Relaxed surfaces of SbY6Se7Ca2 (R-3m)

Miller indices refer to the conventional cell with roughly a = 4.1 Å, c = 81.4 Å. A slab's termination, or an adsorbate's site, needn't be the most stable one. Unless it was free, the lattice is the bulk crystal's, which may come from another functional.

A (1 0 -1 16) slab (8 Ca, 4 Sb, 28 Se and 24 Y atoms), relaxed in r2SCAN:
64
Lattice="4.1406 0 0 0 33.1272 0 0 0 24.2869" pbc="T T F"
Sb 2.07 10.296 7.369
Se 2.07 6.091 7.471
Se 2.07 14.63 7.538
Se 2.07 26.934 7.547
Se 2.07 2.085 7.626
Se 2.07 18.695 7.708
Se 2.07 22.937 7.714
Se 2.07 30.968 7.697
Y 0 12.504 7.783
Ca 0 33.091 7.837
Y 0 4.189 7.95
Y 0 8.096 7.904
Ca 0 20.795 7.908
Y 0 25.026 8.021
Y 0 16.628 8.07
Y 0 28.872 8.055
Y 2.07 6.146 10.435
Y 2.07 10.225 10.548
Y 2.07 14.689 10.533
Y 2.07 27.022 10.535
Ca 2.07 2.015 10.601
Se 0 4.096 10.721
Se 0 8.177 10.723
Sb 0 12.439 10.704
Y 2.07 18.612 10.662
Ca 2.07 22.814 10.694
Y 2.07 30.939 10.657
Se 0 33.038 10.704
Se 0 20.72 10.786
Se 0 24.925 10.782
Se 0 28.987 10.809
Se 0 16.671 10.852
Se 2.07 10.252 13.435
Se 2.07 1.997 13.505
Se 2.07 6.202 13.5
Se 2.07 31.063 13.478
Ca 0 4.108 13.593
Y 0 8.31 13.625
Sb 2.07 14.483 13.583
Se 2.07 18.746 13.564
Se 2.07 22.826 13.566
Se 2.07 27.011 13.583
Y 0 29.11 13.63
Y 0 16.697 13.739
Ca 0 24.907 13.686
Y 0 12.233 13.754
Y 0 33.028 13.752
Y 0 20.776 13.852
Y 2.07 10.294 16.217
Y 2.07 31.178 16.232
Y 2.07 1.896 16.266
Y 2.07 22.733 16.337
Ca 2.07 6.128 16.379
Y 2.07 18.827 16.383
Y 2.07 14.418 16.504
Ca 2.07 26.958 16.45
Se 0 3.985 16.573
Se 0 8.227 16.579
Se 0 29.082 16.59
Se 0 12.292 16.749
Se 0 24.838 16.66
Se 0 33.116 16.74
Se 0 20.832 16.816
Sb 0 16.626 16.918

A (1 0 -1 10) slab (8 Ca, 4 Sb, 28 Se and 24 Y atoms), relaxed in r2SCAN:
64
Lattice="4.1406 0 0 0 29.5725 0 0 0 28.3782" pbc="T T F"
Se 0 18.86 7.49
Y 2.07 20.583 8.073
Se 0 22.659 8.189
Ca 0 5.842 8.355
Se 2.07 7.965 8.587
Sb 0 26.784 8.84
Y 2.07 24.583 8.916
Se 2.07 11.867 9.154
Y 0 9.922 9.258
Y 2.07 28.809 9.695
Se 0 1.329 9.988
Y 0 13.669 9.958
Se 2.07 15.731 10.012
Ca 0 17.832 10.168
Y 2.07 3.252 10.597
Se 2.07 19.993 10.788
Y 0 22.115 11.112
Se 0 5.257 11.162
Ca 2.07 7.276 11.5
Se 2.07 24.013 11.633
Se 0 9.317 11.964
Y 0 25.978 11.971
Y 2.07 11.405 12.11
Sb 2.07 28.134 12.531
Se 0 13.298 12.691
Y 0 0.74 12.94
Y 2.07 15.259 12.889
Se 0 17.302 13.23
Se 2.07 2.709 13.441
Ca 2.07 19.361 13.593
Y 0 4.648 13.974
Se 0 21.432 13.981
Se 2.07 6.691 14.397
Y 2.07 23.475 14.404
Ca 0 8.762 14.785
Se 0 25.414 14.938
Se 2.07 10.821 15.148
Y 2.07 27.383 15.438
Y 0 12.865 15.489
Se 2.07 14.825 15.687
Sb 0 29.561 15.847
Y 0 16.718 16.269
Y 2.07 2.145 16.407
Se 2.07 18.806 16.415
Se 0 4.11 16.745
Ca 0 20.848 16.878
Se 2.07 22.867 17.216
Y 2.07 6.008 17.267
Se 0 8.13 17.59
Y 0 24.871 17.782
Ca 2.07 10.291 18.21
Se 0 12.393 18.366
Y 2.07 14.455 18.42
Se 2.07 26.794 18.391
Y 0 28.887 18.684
Y 2.07 18.201 19.121
Se 0 16.256 19.224
Sb 2.07 1.339 19.538
Y 0 3.541 19.463
Se 0 20.158 19.791
Ca 2.07 22.281 20.024
Se 2.07 5.464 20.19
Y 0 7.54 20.306
Se 2.07 9.263 20.889
